Relaxed point defects in Ga2Se2Te (Cc)

Each is one defect in a periodic cell, named by the atoms that it adds and removes. Nearby atoms may have rearranged, and its site needn't be the most stable one. Unless it was free, the lattice is the bulk crystal's, which may come from another functional.

One Se vacancy (Ga20Se19Te10, charge +2), relaxed in r2SCAN+rVV10:
49
Lattice="-9.1238 0 6.3184 -8.1211 -6.0173 -6.436 8.1211 -6.0173 6.436" pbc="T T T"
Se -7.987 -5.023 -3.939
Ga -9.341 -7.003 -3.254
Te -5.818 -4.924 -1.007
Se -5.863 -8.908 -0.831
Se -9.135 -7.002 -0.765
Se -2.331 -2.961 -0.758
Se -2.176 -7.003 -0.711
Ga -3.505 -8.985 -0.14
Ga -3.451 -5.023 -0.014
Ga -10.785 -5.507 0.15
Ga -6.122 -2.77 0.259
Te -6.99 -6.941 2.108
Te -13.882 -6.949 2.17
Te -3.549 -0.975 2.18
Se -3.577 -9.061 2.32
Te -0.096 -6.849 2.317
Se -10.247 -5.155 2.441
Se -0.056 -3.021 2.444
Se -10.385 -9.145 2.452
Se -3.282 -5.068 2.456
Se -6.838 -3.046 2.516
Ga -1.198 -9.049 2.588
Ga -8.015 -9.03 3.143
Ga -4.666 -6.968 3.124
Ga -11.434 -3.063 3.105
Ga -11.557 -7.11 3.18
Ga 2.314 -7.074 3.15
Ga 2.315 -3.091 3.157
Ga -4.474 -3.068 3.298
Te -4.577 -10.955 5.159
Te -8.066 -5.015 5.283
Te -1.157 -5.126 5.385
Te 5.737 -5.113 5.464
Se -8.035 -8.933 5.609
Se -4.44 -6.968 5.576
Se 2.581 -6.77 5.595
Se -7.852 -0.908 5.589
Se -4.556 -2.971 5.724
Ga -9.155 -11 6.29
Ga -5.672 -8.949 6.336
Ga -5.749 -5.029 6.33
Ga -9.088 -2.916 6.307
Ga 1.15 -4.93 6.407
Ga -2.192 -3.062 6.436
Te -2.161 -7.189 8.276
Se -5.694 -9.125 8.777
Se -5.542 -5.093 8.778
Se 1.341 -5.03 8.856
Ga 0.03 -6.988 9.571

One Se vacancy (Ga20Se19Te10, charge -2), relaxed in r2SCAN+rVV10:
49
Lattice="-9.1238 0 6.3184 -8.1211 -6.0173 -6.436 8.1211 -6.0173 6.436" pbc="T T T"
Se -7.943 -5.123 -4.093
Ga -9.236 -7.035 -3.308
Te -5.835 -5.05 -1.051
Se -9.053 -6.758 -0.906
Se -5.855 -9.069 -0.788
Te -12.204 -4.866 -0.758
Se -2.266 -6.977 -0.702
Ga -9.65 -4.082 -0.743
Se -2.355 -2.928 -0.746
Ga -0.068 -11.052 -0.046
Ga -3.499 -8.974 -0.012
Ga -3.536 -4.97 -0.021
Ga -7.371 -3.26 0.103
Te -13.837 -7.031 2.103
Te -6.993 -6.977 2.089
Te -3.472 -0.966 2.149
Te -0.169 -7.128 2.241
Se -3.576 -9.099 2.399
Se -10.365 -9.031 2.365
Se -3.325 -5.062 2.435
Se -0.014 -3.11 2.408
Se -10.182 -5.125 2.524
Se -6.874 -3.089 2.532
Ga -7.993 -9.082 3.111
Ga -4.658 -7.024 3.091
Ga -11.406 -3.187 3.107
Ga -11.505 -6.966 3.156
Ga 2.337 -3.107 3.197
Ga -4.514 -3.031 3.198
Ga 2.14 -7.107 3.282
Ga -1.199 -9.249 3.364
Te -8.046 -5.117 5.38
Te 5.712 -5.034 5.387
Te -1.21 -4.92 5.404
Se -7.872 -0.958 5.529
Se -7.943 -9.044 5.568
Se -4.444 -6.905 5.558
Se 2.168 -7.199 5.748
Se -4.558 -2.904 5.653
Ga -5.557 -8.948 6.349
Ga -9.103 -2.981 6.274
Ga 1.125 -5.103 6.4
Ga -5.732 -4.975 6.392
Ga -2.152 -2.721 6.354
Te -2.237 -7.136 8.397
Se -5.695 -9.047 8.805
Se -5.605 -5.157 8.865
Se 1.355 -5.098 8.861
Ga 0.042 -7.067 9.526

One Se vacancy (Ga20Se19Te10, charge +1, atomic moments summing to 0.6 μB), loosely relaxed in r2SCAN+rVV10:
49
Lattice="-9.1238 0 6.3184 -8.1211 -6.0173 -6.436 8.1211 -6.0173 6.436" pbc="T T T"
Se -8.012 -5.053 -3.946
Ga -9.3 -7.011 -3.32
Te -5.839 -4.883 -0.992
Se -5.836 -8.895 -0.829
Se -9.128 -6.985 -0.814
Se -2.318 -2.985 -0.79
Se -2.182 -6.999 -0.746
Ga -3.471 -8.99 -0.065
Ga -0.063 -10.988 0.046
Ga -3.462 -5.041 -0.025
Ga -10.708 -5.418 0.087
Ga -6.09 -2.711 0.263
Te -13.885 -6.938 2.142
Te -7.018 -6.939 2.098
Te -0.111 -7.018 2.218
Te -3.547 -1.005 2.158
Se -10.384 -9.149 2.413
Se -3.532 -9.064 2.351
Se -10.238 -5.148 2.409
Se -3.302 -5.091 2.443
Se -0.049 -3.069 2.425
Se -6.852 -3.034 2.506
Ga -8.016 -9.033 3.135
Ga -11.558 -7.112 3.139
Ga -4.672 -7.036 3.064
Ga 2.248 -7.022 3.116
Ga -11.436 -3.06 3.07
Ga 2.321 -3.077 3.15
Ga -4.487 -3.092 3.274
Ga -1.203 -9.068 3.409
Te -4.596 -10.974 5.186
Te -1.147 -5.099 5.333
Te -8.06 -5.039 5.307
Te 5.752 -5.079 5.428
Se -4.447 -6.981 5.538
Se -8.036 -8.949 5.598
Se 2.546 -6.742 5.569
Se -7.869 -0.904 5.579
Se -4.561 -2.967 5.697
Ga -5.683 -8.944 6.337
Ga -5.729 -5.039 6.317
Ga -9.073 -2.924 6.291
Ga 1.145 -4.895 6.397
Ga -2.19 -3.042 6.395
Te -2.157 -7.182 8.249
Se -5.693 -9.084 8.777
Se -5.528 -5.078 8.766
Se 1.336 -5.033 8.842
Ga 0.016 -6.977 9.572

One Se vacancy (Ga20Se19Te10, charge -1, atomic moments summing to 0.6 μB), relaxed in r2SCAN+rVV10:
49
Lattice="-9.1238 0 6.3184 -8.1211 -6.0173 -6.436 8.1211 -6.0173 6.436" pbc="T T T"
Se -7.967 -5.105 -4.076
Ga -9.238 -7.042 -3.306
Te -5.845 -5.085 -1.041
Se -9.058 -6.772 -0.903
Se -5.86 -9.067 -0.797
Te -12.147 -4.871 -0.77
Se -2.261 -6.987 -0.687
Ga -9.616 -4.089 -0.725
Se -2.372 -2.917 -0.729
Ga -0.074 -11.056 -0.043
Ga -3.505 -8.988 -0.027
Ga -3.526 -4.974 -0.019
Ga -7.315 -3.243 0.095
Te -6.993 -6.95 2.098
Te -13.833 -6.979 2.151
Te -3.491 -0.941 2.178
Te -0.163 -7.099 2.256
Se -3.587 -9.098 2.394
Se -10.359 -9.035 2.364
Se -3.324 -5.053 2.435
Se -0.006 -3.102 2.403
Se -10.213 -5.107 2.506
Se -6.888 -3.097 2.54
Ga -7.985 -9.077 3.094
Ga -4.655 -7.016 3.093
Ga -11.411 -3.163 3.125
Ga -11.48 -6.976 3.17
Ga 2.346 -3.099 3.184
Ga -4.526 -3.028 3.196
Ga -1.216 -9.227 3.325
Ga 2.177 -7.103 3.26
Te -8.093 -5.174 5.428
Te 5.711 -5.048 5.379
Te -1.223 -4.937 5.4
Se -7.875 -0.968 5.539
Se -7.933 -9.058 5.56
Se -4.436 -6.922 5.559
Se 2.175 -7.194 5.731
Se -4.588 -2.903 5.659
Ga -5.558 -8.96 6.346
Ga -9.115 -2.985 6.268
Ga -2.167 -2.737 6.35
Ga 1.115 -5.097 6.391
Ga -5.733 -4.989 6.366
Te -2.23 -7.136 8.384
Se -5.694 -9.072 8.809
Se -5.586 -5.143 8.839
Se 1.354 -5.096 8.849
Ga 0.042 -7.061 9.533

One Te vacancy (Ga20Se20Te9, charge -2), relaxed in r2SCAN+rVV10:
49
Lattice="-9.1238 0 6.3184 -8.1211 -6.0173 -6.436 8.1211 -6.0173 6.436" pbc="T T T"
Se -7.99 -5.096 -3.973
Ga -9.247 -7.043 -3.298
Te -12.643 -5.056 -1.111
Te -5.839 -5.027 -0.977
Se -5.815 -9.007 -0.812
Se -9.084 -6.987 -0.824
Se -2.332 -3.028 -0.766
Se -2.19 -7.006 -0.703
Ga -10.317 -4.962 -0.087
Ga -3.485 -8.995 0.018
Ga -3.499 -5.05 -0.012
Ga -6.869 -2.888 -0.027
Ga -0.065 -11.097 0.066
Te -7.014 -6.97 2.148
Te -3.45 -1.003 2.099
Te -13.862 -6.875 2.162
Se -10.371 -9.058 2.392
Se -3.544 -9.079 2.413
Se -10.205 -5.086 2.403
Se -3.303 -5.122 2.449
Se -6.884 -3.042 2.435
Se 0.019 -3.136 2.46
Ga -0.842 -8.581 2.9
Ga 1.679 -6.884 2.932
Ga -4.666 -7.077 3.127
Ga -11.525 -7.018 3.146
Ga -11.513 -3.109 3.076
Ga -4.502 -3.064 3.147
Ga 2.422 -3.062 3.141
Ga -8.014 -9.056 3.198
Te -8.04 -5.145 5.416
Te -1.151 -5.107 5.444
Te 5.747 -5.042 5.422
Se -1.036 -9.008 5.588
Se -4.45 -6.981 5.594
Se 2.43 -6.948 5.617
Se -4.544 -2.952 5.604
Se -7.873 -1.003 5.607
Se -8.003 -9.037 5.679
Ga -9.095 -3.022 6.323
Ga -5.601 -9.027 6.404
Ga -5.692 -5 6.393
Ga 1.203 -5.048 6.426
Ga -2.181 -2.956 6.353
Te -2.315 -7.003 8.599
Se -5.722 -9.026 8.809
Se -5.449 -4.994 8.785
Se 1.325 -5.063 8.906
Ga 0.024 -7.044 9.588

One Te vacancy (Ga20Se20Te9, charge -1, atomic moments summing to 0.7 μB), relaxed in r2SCAN+rVV10:
49
Lattice="-9.1238 0 6.3184 -8.1211 -6.0173 -6.436 8.1211 -6.0173 6.436" pbc="T T T"
Se -7.959 -5.07 -4.001
Ga -9.276 -6.997 -3.299
Te -12.681 -5.04 -1.142
Te -5.839 -5.045 -0.997
Se -5.79 -9.001 -0.77
Se -9.092 -6.967 -0.828
Se -2.356 -2.987 -0.758
Se -2.178 -6.972 -0.728
Ga -10.361 -4.968 -0.114
Ga -0.071 -11.079 0.021
Ga -3.421 -8.98 0.002
Ga -3.502 -5.027 -0.018
Ga -6.868 -2.926 -0.006
Te -13.842 -6.976 2.134
Te -6.939 -6.996 2.14
Te -3.496 -0.958 2.137
Se -10.363 -9.053 2.379
Se -3.274 -8.951 2.427
Se -10.215 -5.055 2.366
Se -3.295 -5.068 2.442
Se -6.896 -3.047 2.443
Se -0.018 -3.085 2.464
Ga -0.683 -8.68 3.048
Ga 1.706 -7.13 3.085
Ga -11.506 -7.006 3.129
Ga -4.594 -7.044 3.143
Ga -11.503 -3.071 3.089
Ga -8.002 -9.063 3.178
Ga 2.377 -3.099 3.188
Ga -4.521 -3.048 3.17
Te -8.077 -5.114 5.353
Te -1.148 -5.083 5.421
Te 5.736 -5.047 5.392
Se -1.054 -8.971 5.607
Se -4.436 -6.975 5.613
Se 2.413 -6.97 5.597
Se -4.574 -2.971 5.635
Se -7.875 -0.991 5.603
Se -8.024 -9.012 5.655
Ga -9.113 -3.004 6.32
Ga -2.196 -2.943 6.346
Ga -5.628 -9.009 6.371
Ga -5.747 -5.032 6.369
Ga 1.191 -5.032 6.422
Te -2.312 -6.977 8.582
Se -5.733 -9.08 8.792
Se -5.707 -5.169 8.797
Se 1.343 -5.065 8.892
Ga 0.025 -7.037 9.587

One Ga vacancy (Ga19Se20Te10, charge -3), relaxed in r2SCAN+rVV10:
49
Lattice="-9.1238 0 6.3184 -8.1211 -6.0173 -6.436 8.1211 -6.0173 6.436" pbc="T T T"
Se -8.006 -5.058 -3.961
Ga -9.209 -6.98 -3.321
Te -12.689 -5.049 -1.031
Te -5.788 -5.044 -1.008
Se -5.821 -8.996 -0.791
Se -9.125 -6.984 -0.829
Se -2.174 -6.988 -0.721
Se -2.319 -2.974 -0.747
Ga -10.291 -4.89 -0.095
Ga -6.945 -2.935 -0.107
Ga -3.468 -5.029 -0.008
Ga -0.088 -11.063 0.133
Ga -3.466 -8.973 0.086
Te -13.871 -6.963 2.11
Te -7.033 -6.949 2.149
Te -3.469 -0.954 2.172
Se -10.358 -9.063 2.385
Se -3.444 -8.999 2.437
Te -0.17 -7.171 2.433
Se -10.251 -5.076 2.406
Se -0.025 -3.112 2.441
Se -6.9 -3.011 2.372
Se -3.346 -5.071 2.455
Ga -4.668 -7.092 3.078
Ga -11.545 -7.032 3.139
Ga -11.464 -3.063 3.1
Ga -4.539 -3.041 3.134
Ga -8.004 -9.063 3.181
Ga 2.14 -6.936 3.181
Ga 2.336 -3.064 3.186
Te -8.044 -5.068 5.306
Te -1.143 -5.114 5.316
Se -1.02 -9.05 5.426
Te 5.742 -5.004 5.43
Se -8.039 -9.001 5.649
Se -4.456 -6.978 5.574
Se -4.552 -2.991 5.604
Se -7.885 -0.95 5.563
Se 2.522 -6.964 5.669
Ga -5.731 -5.029 6.336
Ga -9.069 -2.973 6.311
Ga -2.153 -2.991 6.34
Ga -5.657 -8.982 6.361
Ga 1.18 -5.047 6.362
Te -2.287 -6.984 8.538
Se -5.702 -8.992 8.814
Se 1.347 -5.055 8.841
Se -5.517 -5.038 8.786
Ga 0.04 -7.017 9.553

One Ga vacancy (Ga19Se20Te10, charge -2, atomic moments summing to 0.6 μB), relaxed in r2SCAN+rVV10:
49
Lattice="-9.1238 0 6.3184 -8.1211 -6.0173 -6.436 8.1211 -6.0173 6.436" pbc="T T T"
Se -8.019 -4.995 -3.977
Ga -9.222 -6.918 -3.318
Te -12.708 -5.051 -1.05
Te -5.828 -5.05 -1.042
Se -5.819 -9.014 -0.757
Se -9.119 -6.959 -0.832
Se -2.245 -6.993 -0.793
Se -2.344 -2.989 -0.741
Ga -10.323 -4.895 -0.125
Ga -6.985 -2.998 -0.056
Ga -3.518 -5.039 -0.022
Ga 0.008 -2.982 0.038
Ga -0.095 -11.108 0.116
Ga -3.455 -9.007 0.092
Te -13.887 -6.954 2.101
Te -0.004 -6.954 2.082
Te -7.005 -6.96 2.17
Te -3.484 -0.933 2.165
Se -10.369 -9.062 2.355
Se -3.242 -8.899 2.44
Se -10.225 -5.06 2.371
Se -3.358 -5.053 2.435
Se -6.913 -3.067 2.437
Se -0.041 -3.068 2.494
Ga -7.997 -9.092 3.14
Ga -4.63 -7.101 3.077
Ga -11.542 -7.013 3.078
Ga -11.453 -3.066 3.103
Ga -4.54 -3.031 3.125
Ga 2.243 -6.942 3.178
Ga 2.342 -3.051 3.219
Te -1.182 -5.092 5.393
Te 5.74 -5.027 5.407
Se -1.059 -9.006 5.508
Te -8.112 -5.201 5.542
Se -8.036 -9.072 5.592
Se -4.438 -6.987 5.585
Se -4.585 -2.989 5.6
Se -7.879 -1.015 5.583
Se 2.444 -7.003 5.657
Ga -5.667 -8.981 6.344
Ga -2.188 -2.942 6.328
Ga 1.162 -5.052 6.383
Ga -5.689 -5.043 6.374
Te -2.284 -6.976 8.571
Se -5.697 -9.016 8.809
Se 1.364 -5.082 8.847
Se -5.464 -5.016 8.824
Ga 0.047 -7.045 9.569

One interstitial Se atom (Ga20Se21Te10, charge -2), loosely relaxed in r2SCAN+rVV10:
51
Lattice="-9.1238 0 6.3184 -8.1211 -6.0173 -6.436 8.1211 -6.0173 6.436" pbc="T T T"
Se -7.935 -5.06 -4.221
Ga -9.197 -6.934 -3.257
Te -12.936 -5.103 -1.111
Te -5.862 -4.913 -0.939
Se -5.893 -8.89 -0.78
Se -9.126 -7.047 -0.759
Se -2.205 -6.921 -0.8
Se -2.355 -3.011 -0.748
Ga -10.567 -5.128 -0.235
Ga -3.516 -8.853 -0.086
Ga -3.529 -5.025 0.029
Ga -6.562 -2.851 0.434
Te -13.867 -6.979 2.076
Te -0.082 -7.013 2.194
Te -6.944 -6.803 2.199
Se -3.673 -9.036 2.323
Se -10.244 -4.966 2.253
Te -3.432 -0.949 2.31
Se -10.276 -9.006 2.448
Se -0.044 -2.988 2.408
Se -3.106 -5.173 2.47
Ga -1.296 -9.181 2.799
Se -6.426 -3.163 2.8
Ga -11.503 -6.937 3.039
Ga -7.9 -8.973 3.102
Ga -11.54 -3.001 3.083
Ga -4.617 -6.962 3.245
Ga 2.272 -3.013 3.213
Ga 2.188 -7.124 3.333
Ga -4.176 -3.149 3.359
Se -0.996 -9.675 5.043
Te -1.096 -5.127 5.335
Te -8.036 -5.063 5.379
Se -7.93 -0.981 5.382
Te 5.633 -4.985 5.485
Se -8.041 -8.96 5.556
Se -4.351 -7.016 5.73
Se 2.66 -6.894 5.725
Se -4.41 -3.052 5.789
Ga -9.175 -11.073 6.119
Ga -9.107 -2.939 6.265
Ga -5.694 -8.986 6.383
Ga -5.696 -5.06 6.418
Ga 1.221 -5.024 6.367
Ga -2.066 -3.08 6.434
Se -0.636 -8.107 7.277
Se -5.803 -9.15 8.837
Se 1.296 -5.022 8.81
Se -5.734 -5.067 8.88
Te -2.828 -6.611 9.082
Ga -0.138 -7.036 9.335

One interstitial Se atom (Ga20Se21Te10, charge -1, atomic moments summing to 0.6 μB), loosely relaxed in r2SCAN+rVV10:
51
Lattice="-9.1238 0 6.3184 -8.1211 -6.0173 -6.436 8.1211 -6.0173 6.436" pbc="T T T"
Se -7.929 -5.079 -4.177
Ga -9.204 -6.979 -3.248
Te -12.891 -5.082 -1.128
Te -5.864 -4.924 -0.944
Se -5.884 -8.888 -0.796
Se -9.136 -7.05 -0.753
Se -2.199 -6.93 -0.778
Se -2.354 -2.996 -0.716
Ga -10.545 -5.119 -0.196
Ga -3.521 -8.864 -0.103
Ga -3.532 -5.024 0.033
Ga -6.693 -2.83 0.332
Te -13.851 -6.963 2.08
Te -0.089 -6.991 2.172
Te -6.926 -6.88 2.18
Se -3.632 -9.063 2.318
Se -10.238 -4.927 2.278
Te -3.439 -0.962 2.287
Se -0.019 -3.024 2.417
Se -10.301 -8.985 2.45
Se -3.149 -5.145 2.481
Se -6.525 -3.154 2.72
Ga -1.255 -9.162 2.82
Ga -7.926 -9.019 3.123
Ga -11.5 -6.908 3.063
Ga -11.526 -2.969 3.13
Ga -4.6 -6.987 3.22
Ga 2.314 -3.023 3.199
Ga 2.192 -7.09 3.283
Ga -4.25 -3.125 3.349
Se -0.928 -9.668 5.086
Te -8.051 -5.078 5.347
Te -1.125 -5.082 5.33
Te 5.634 -5.045 5.549
Se -7.88 -0.996 5.451
Se -8.051 -8.978 5.572
Se -4.365 -7.019 5.697
Se 2.583 -6.902 5.702
Se -4.481 -3.034 5.772
Ga -9.155 -11.096 6.161
Ga -9.096 -2.955 6.275
Ga -5.691 -8.987 6.371
Ga -5.718 -5.073 6.379
Ga 1.193 -4.997 6.359
Ga -2.131 -3.056 6.432
Se -0.849 -8.034 7.266
Se -5.764 -9.113 8.832
Se -5.675 -5.083 8.84
Se 1.341 -5.038 8.801
Te -2.643 -6.572 9.113
Ga 0.05 -7.109 9.385

One interstitial Te atom (Ga20Se20Te11, charge -2), loosely relaxed in r2SCAN+rVV10:
51
Lattice="-9.1238 0 6.3184 -8.1211 -6.0173 -6.436 8.1211 -6.0173 6.436" pbc="T T T"
Se -8.058 -4.934 -3.975
Ga -9.461 -6.792 -3.295
Te -12.57 -5.016 -1.265
Te -5.872 -4.909 -1.028
Se -9.066 -6.841 -0.872
Se -2.231 -6.903 -0.846
Se -2.33 -2.912 -0.841
Se -5.955 -8.848 -0.541
Ga -3.503 -8.907 -0.144
Ga -3.495 -4.937 -0.097
Ga -0.118 -10.916 -0.009
Ga -10.367 -4.931 -0.041
Ga -6.917 -2.859 0.058
Ga -0.018 -2.867 0.098
Te -3.577 -0.827 1.946
Te -0.238 -7.018 2.069
Te -13.831 -6.265 2.15
Te -6.97 -6.79 2.227
Se -3.54 -9.026 2.325
Se -10.288 -8.829 2.341
Se -3.28 -5 2.344
Se -9.971 -4.922 2.376
Se -6.88 -2.974 2.507
Se -0.372 -2.87 2.5
Se -6.782 -10.969 2.623
Ga -11.492 -6.742 3.009
Ga -11.379 -3.028 3.01
Ga -4.453 -2.957 3.04
Ga -4.593 -6.953 3.092
Ga -1.218 -8.993 3.224
Ga -7.976 -8.895 3.209
Ga 1.68 -6.144 3.464
Ga 1.606 -3.772 3.679
Te 5.737 -4.94 5.248
Se -4.411 -6.931 5.503
Te -8.038 -4.955 5.489
Te -1.156 -4.982 5.516
Se -4.486 -2.933 5.453
Se -7.944 -8.921 5.656
Se -1.147 -8.88 5.683
Se 2.333 -6.856 5.733
Se -7.866 -0.859 5.755
Ga -5.5 -8.991 6.311
Ga -2.187 -2.806 6.304
Ga -5.718 -4.967 6.593
Ga 1.139 -4.929 6.649
Te -2.132 -6.898 8.605
Se -5.364 -6.299 8.603
Te -5.486 -3.123 8.634
Se -5.56 -9.273 8.733
Ga 0.11 -6.981 9.743

One interstitial Te atom (Ga20Se20Te11, charge -1, atomic moments summing to 0.6 μB), loosely relaxed in r2SCAN+rVV10:
51
Lattice="-9.1238 0 6.3184 -8.1211 -6.0173 -6.436 8.1211 -6.0173 6.436" pbc="T T T"
Se -8.075 -4.935 -4.015
Ga -9.467 -6.787 -3.293
Te -12.695 -5.147 -0.998
Te -5.862 -5 -0.997
Se -9.064 -6.834 -0.866
Se -2.244 -6.945 -0.83
Se -2.342 -2.916 -0.822
Se -5.963 -8.862 -0.502
Ga -3.52 -8.968 -0.114
Ga -3.469 -4.957 -0.087
Ga -0.122 -10.927 -0.048
Ga -10.344 -4.93 -0.028
Ga -6.922 -2.868 -0.025
Ga -0.024 -2.886 0.104
Te -0.214 -6.982 2.046
Te -3.607 -0.788 2.004
Te -13.82 -6.115 2.215
Se -10.292 -8.852 2.323
Te -6.971 -6.786 2.254
Se -3.269 -5.016 2.347
Se -3.533 -9.062 2.376
Se -9.967 -4.919 2.392
Se -6.858 -3.005 2.435
Se -0.394 -2.871 2.508
Se -6.751 -10.986 2.626
Ga -11.455 -6.77 3.037
Ga -11.361 -3.01 3.031
Ga -4.446 -2.973 3.01
Ga -4.586 -6.97 3.093
Ga -1.196 -8.973 3.184
Ga -7.971 -8.919 3.185
Ga 1.699 -6.093 3.443
Ga 1.601 -3.711 3.682
Te 5.728 -4.962 5.224
Se -4.475 -2.96 5.43
Se -4.382 -6.958 5.504
Te -8.039 -4.952 5.451
Te -1.135 -4.987 5.495
Se -7.974 -8.911 5.64
Se -1.17 -8.883 5.647
Se 2.354 -6.87 5.691
Se -7.888 -0.884 5.729
Ga -5.555 -8.943 6.336
Ga -2.176 -2.815 6.288
Ga -5.716 -4.967 6.542
Ga 1.147 -4.963 6.654
Te -2.116 -6.897 8.596
Se -5.336 -6.208 8.59
Te -5.524 -3.017 8.575
Se -5.567 -9.124 8.776
Ga 0.139 -7.006 9.708

One interstitial Ga atom (Ga21Se20Te10, charge +3), loosely relaxed in r2SCAN+rVV10:
51
Lattice="-9.1238 0 6.3184 -8.1211 -6.0173 -6.436 8.1211 -6.0173 6.436" pbc="T T T"
Se -7.995 -5.066 -3.938
Ga -9.336 -7.018 -3.25
Te -12.745 -5.124 -1.185
Te -5.851 -5.106 -1.04
Se -5.85 -8.993 -0.771
Se -9.099 -7.042 -0.776
Se -2.185 -7.016 -0.743
Se -2.384 -3.002 -0.728
Ga -3.464 -8.988 -0.064
Ga -0.068 -11.06 0.031
Ga -10.507 -5.173 -0.031
Ga -3.519 -5.073 -0.035
Ga -6.744 -2.977 0.008
Ga -0.005 -3.015 0.014
Te -13.868 -6.969 2.103
Te -7.006 -6.974 2.149
Te -0.079 -6.94 2.162
Te -3.54 -0.99 2.158
Se -10.386 -9.138 2.433
Se -3.514 -9.115 2.398
Se -10.201 -5.109 2.392
Se -3.324 -5.092 2.427
Se -6.956 -3.113 2.438
Se -0.031 -3.039 2.482
Ga -1.139 -9.064 3.034
Ga -4.634 -7.048 3.014
Ga -8.01 -9.087 3.149
Ga -11.552 -7.07 3.128
Ga 2.247 -7.041 3.184
Ga -11.533 -3.218 3.159
Ga -4.557 -3.085 3.175
Ga 2.34 -3.053 3.204
Te -1.097 -5.028 5.228
Te -8.069 -5.099 5.319
Te 5.701 -5.129 5.521
Se -1.074 -9.118 5.6
Se -8.052 -9.014 5.611
Se -4.563 -7.031 5.559
Se 2.523 -6.998 5.646
Se -4.592 -2.995 5.641
Se -7.887 -0.996 5.643
Ga -5.722 -9.163 6.383
Ga -2.222 -7.083 6.356
Ga 1.258 -5.065 6.407
Ga -5.79 -4.958 6.422
Ga -2.266 -2.968 6.433
Se -5.737 -9.121 8.823
Se -5.539 -5.085 8.842
Se 1.338 -5.091 8.845
Te -2.377 -6.911 8.891
Ga 0.144 -7.063 9.639

One interstitial Ga atom (Ga21Se20Te10, charge +1), loosely relaxed in r2SCAN+rVV10:
51
Lattice="-9.1238 0 6.3184 -8.1211 -6.0173 -6.436 8.1211 -6.0173 6.436" pbc="T T T"
Se -7.929 -5.056 -3.953
Ga -9.232 -7.026 -3.255
Te -13.014 -5.137 -1.167
Te -6.022 -4.721 -0.865
Se -5.789 -8.805 -0.847
Se -9.183 -7.103 -0.771
Se -2.372 -2.941 -0.792
Se -2.229 -6.866 -0.74
Ga -3.433 -8.875 -0.084
Ga -10.732 -5.306 -0.14
Ga -3.627 -4.939 -0.034
Ga -0.018 -2.99 -0.007
Ga -0.015 -10.972 0.051
Ga -6.671 -2.444 0.214
Te -13.822 -6.929 2.121
Te -6.954 -6.933 2.107
Te -3.439 -0.951 2.193
Se -3.574 -9.068 2.342
Te -0.05 -7.024 2.283
Se -10.212 -5.117 2.271
Se -3.271 -5.062 2.425
Se -10.326 -9.123 2.457
Se 0.013 -3.061 2.457
Se -6.752 -3.017 2.606
Ga -1.235 -9.156 3.046
Ga -11.505 -7.043 3.124
Ga -4.626 -6.988 3.123
Ga -11.461 -3.191 3.089
Ga 2.395 -3.045 3.14
Ga -7.949 -9.031 3.151
Ga 2.317 -7.035 3.25
Ga -4.402 -3.041 3.267
Te -1.002 -5.123 5.234
Te -8.101 -5.077 5.303
Se -1.298 -9.513 5.408
Te 5.783 -4.992 5.49
Se -8.034 -8.913 5.614
Se -4.408 -6.988 5.588
Se 2.86 -6.717 5.626
Se -4.513 -3.032 5.701
Se -7.892 -0.952 5.724
Ga -5.669 -8.98 6.317
Ga -5.765 -5.058 6.302
Ga 1.382 -4.902 6.311
Ga -2.185 -3.113 6.452
Ga -0.771 -7.416 6.59
Te -2.22 -6.972 8.726
Se -5.543 -5.082 8.746
Se -5.677 -9.081 8.781
Se 1.357 -5.037 8.79
Ga 0.215 -7.017 9.737

One interstitial Ga atom (Ga21Se20Te10, charge +2, atomic moments summing to 0.6 μB), loosely relaxed in r2SCAN+rVV10:
51
Lattice="-9.1238 0 6.3184 -8.1211 -6.0173 -6.436 8.1211 -6.0173 6.436" pbc="T T T"
Se -7.993 -5.083 -3.962
Ga -9.326 -7.032 -3.254
Te -12.763 -5.118 -1.155
Te -5.833 -5.132 -1.041
Se -5.833 -8.977 -0.764
Se -9.096 -7.037 -0.787
Se -2.166 -7.014 -0.744
Se -2.404 -3.011 -0.741
Ga -0.086 -11.075 0.009
Ga -3.453 -8.969 -0.022
Ga -10.491 -5.183 -0.049
Ga -3.507 -5.082 -0.024
Ga -6.752 -3.008 -0.016
Te -13.85 -6.991 2.097
Te -6.988 -6.991 2.133
Te -0.083 -6.971 2.179
Te -3.534 -0.998 2.163
Se -10.386 -9.145 2.414
Se -3.511 -9.099 2.441
Se -10.207 -5.116 2.39
Se -3.323 -5.098 2.445
Se -6.95 -3.109 2.419
Se -0.025 -3.042 2.451
Ga -8.012 -9.092 3.14
Ga -1.13 -9.098 3.079
Ga -11.539 -7.077 3.129
Ga -4.64 -7.04 3.072
Ga -11.533 -3.215 3.143
Ga 2.249 -7.043 3.188
Ga -4.561 -3.092 3.172
Ga 2.336 -3.057 3.214
Te -1.059 -4.896 5.188
Te -8.086 -5.085 5.319
Te 5.665 -5.109 5.529
Se -1.033 -9.228 5.593
Se -8.071 -9.019 5.602
Se -4.597 -7.014 5.595
Se 2.492 -6.999 5.648
Se -4.592 -2.992 5.636
Se -7.868 -0.983 5.629
Ga -9.139 -2.988 6.305
Ga -5.736 -9.131 6.376
Ga -2.145 -7.061 6.358
Ga -5.805 -4.96 6.405
Ga 1.24 -5.035 6.398
Ga -2.252 -2.951 6.412
Se -5.754 -9.127 8.818
Se -5.55 -5.082 8.83
Se 1.332 -5.093 8.836
Te -2.409 -6.898 8.986
Ga 0.117 -7.065 9.627
